Relaxed point defects in Li2Sn3O7 (P-1)

Each is one defect in a periodic cell, named by the atoms that it adds and removes. Nearby atoms may have rearranged, and its site needn't be the most stable one. Unless it was free, the lattice is the bulk crystal's, which may come from another functional.

Sb in place of one Sn atom (Li16O56SbSn23, charge +1), loosely relaxed in r2SCAN+rVV10:
96
Lattice="-1.6823 0.2663 -9.5749 -9.5428 3.4147 4.9157 1.2604 10.8478 -4.7281" pbc="T T T"
O -2.357 11.548 -13.142
Li -3.858 11.956 -11.897
O -1.111 8.007 -10.623
O -3.448 10.22 -10.592
O -1.678 5.093 -10.484
O -0.465 11.189 -10.54
O -5.836 12.226 -10.39
Sn -1.124 3.254 -9.613
Sn -2.925 8.424 -9.638
Sn -5.256 10.39 -9.534
Sn -2.218 11.562 -9.425
Sn -3.508 5.44 -9.327
Sn -7.641 12.573 -9.238
O -2.878 3.622 -8.505
O -1.66 9.726 -8.549
O -2.221 6.811 -8.407
O -4.488 8.88 -8.408
O -7.041 10.76 -8.431
O -4.035 11.726 -8.366
O -5.235 5.645 -8.338
O -7.793 7.851 -8.305
O -9.433 12.71 -8.288
Li -1.688 0.356 -7.838
Li -5.812 7.479 -7.752
Li -0.984 8.235 -7.175
Li -3.614 10.003 -7.066
Li -9.261 8.201 -7.042
Li -2.936 3.615 -6.473
Li -7.069 10.751 -6.369
O -0.969 3.267 -5.918
O -3.499 5.46 -5.884
O -4.261 2.221 -5.821
O -6.521 4.289 -5.802
O -8.853 6.507 -5.762
O -0.484 6.572 -5.827
O -0.035 9.313 -5.791
O -5.094 10.388 -5.818
O -2.325 11.421 -5.8
O -7.662 12.594 -5.804
O -5.86 7.482 -5.711
O -8.397 9.351 -5.727
O -2.864 8.522 -5.638
Sn -0.015 4.707 -4.9
Sn -5.235 5.668 -4.896
Sn -8.335 4.709 -4.82
Sn -2.363 6.688 -4.785
Sn -4.151 11.861 -4.816
Sn -9.377 12.793 -4.786
Sn -0.594 1.732 -4.593
Sn -5.809 2.678 -4.58
Sn -7.619 7.849 -4.593
Sn -1.634 9.838 -4.566
Sn -4.739 8.87 -4.485
Sn -9.951 9.808 -4.491
O -1.556 5.2 -3.674
O -7.06 6.006 -3.739
O -4.085 7.065 -3.663
O -2.32 1.948 -3.605
O -7.636 3.09 -3.591
O -4.862 4.145 -3.574
O -9.889 5.151 -3.581
O -1.01 8.027 -3.641
O -3.442 10.238 -3.583
O -5.713 12.309 -3.581
O -9.432 8.009 -3.535
O -6.465 9.079 -3.497
O -9.008 11.266 -3.467
Li -2.906 3.777 -3.017
Li -7.054 10.917 -2.958
Li -6.347 4.544 -2.331
Li -0.695 6.276 -2.288
Li -9.02 6.271 -2.24
Li -4.152 7.052 -1.623
O -0.591 1.755 -1.14
O -2.188 6.699 -1.082
O -4.738 8.908 -1.066
O -5.94 2.811 -1.031
O -2.951 3.783 -0.985
O -5.491 5.664 -0.976
O -7.75 7.745 -0.959
O -7.179 10.915 -0.887
O -8.315 4.819 -0.826
Sn -2.322 1.972 -0.16
Sn -6.45 9.091 -0.067
Sn -7.758 2.97 0.021
Sn -4.7 4.146 0.137
Sb -8.846 11.267 0.208
Sn -7.046 6.104 0.265
O -4.141 2.302 0.993
O -8.316 9.519 1.083
O -9.503 3.338 1.153
O -6.519 4.304 1.196
O -8.861 6.543 1.245
Li -6.112 2.592 2.496
Li -9.533 3.367 3.177
O -7.609 2.97 3.755

Sb in place of one Sn atom (Li16O56SbSn23, charge -1), loosely relaxed in r2SCAN+rVV10:
96
Lattice="-1.6823 0.2663 -9.5749 -9.5428 3.4147 4.9157 1.2604 10.8478 -4.7281" pbc="T T T"
O -2.373 11.56 -13.106
Li -3.872 11.963 -11.868
O -1.105 7.998 -10.62
O -3.411 10.236 -10.558
O -1.675 5.093 -10.483
O -0.455 11.184 -10.516
O -5.779 12.237 -10.404
Sn -2.922 8.418 -9.639
Sn -5.232 10.403 -9.486
Sn -2.203 11.556 -9.398
Sn -3.491 5.422 -9.321
Sn -7.669 12.578 -9.253
O -2.852 3.615 -8.507
O -1.645 9.707 -8.542
O -6.99 10.767 -8.475
O -5.229 5.651 -8.352
O -2.219 6.802 -8.411
O -4.446 8.882 -8.368
O -4.011 11.74 -8.335
O -9.369 12.785 -8.185
Li -1.659 0.351 -7.831
Li -5.817 7.5 -7.791
Li -9.095 8.524 -7.231
Li -0.913 8.237 -7.126
Li -3.583 9.949 -7.011
Li -2.919 3.612 -6.446
Li -7.054 10.765 -6.42
O -3.51 5.472 -5.898
O -0.55 6.509 -5.85
O -4.235 2.224 -5.797
O -1.038 3.233 -5.842
O -6.492 4.297 -5.799
O -8.809 6.512 -5.758
O -0.105 9.373 -5.771
O -5.108 10.386 -5.79
O -2.337 11.434 -5.771
O -5.866 7.497 -5.704
O -8.352 9.381 -5.693
O -7.635 12.55 -5.749
O -2.921 8.53 -5.626
Sn -0.03 4.704 -4.865
Sn -5.22 5.67 -4.889
Sn -8.306 4.721 -4.791
Sn -10.645 6.67 -4.752
Sn -2.337 6.683 -4.789
Sn -4.148 11.855 -4.797
Sn -9.374 12.785 -4.788
Sn -5.802 2.678 -4.576
Sn -7.609 7.846 -4.576
Sn -0.6 1.712 -4.539
Sn -4.725 8.864 -4.461
Sn -9.95 9.803 -4.486
Sn -1.632 9.815 -4.533
O -1.627 5.152 -3.659
O -7.027 6.008 -3.728
O -4.094 7.041 -3.664
O -7.614 3.095 -3.59
O -4.853 4.138 -3.562
O -9.882 5.184 -3.58
O -9.431 8.01 -3.551
O -1.129 8.022 -3.607
O -3.45 10.255 -3.566
O -2.325 1.91 -3.541
O -9.008 11.257 -3.468
O -5.688 12.303 -3.541
O -6.444 9.05 -3.431
Li -2.909 3.766 -3.012
Li -7.088 11.002 -2.921
Li -0.629 6.259 -2.352
Li -6.357 4.518 -2.327
Li -9.098 6.295 -2.187
Li -4.032 6.958 -1.657
Li -8.278 14.132 -1.507
O -0.59 1.739 -1.141
O -2.154 6.67 -1.078
O -4.435 8.798 -1.118
O -5.94 2.793 -1.011
O -2.95 3.768 -0.972
O -5.501 5.631 -0.987
O -7.916 7.459 -1.039
O -7.178 11.236 -0.972
O -8.339 4.735 -0.788
Sb -6.345 8.996 -0.502
Sn -2.308 1.96 -0.138
Sn -7.752 2.944 0.068
Sn -4.705 4.144 0.14
Sn -7.074 6.074 0.27
Sn -8.82 11.265 0.26
O -4.137 2.313 1.013
O -6.063 7.608 1.097
O -9.509 3.3 1.192
O -6.506 4.296 1.217
O -8.444 9.443 1.17
O -8.87 6.484 1.295
Li -6.086 2.597 2.527
O -7.569 3.039 3.752
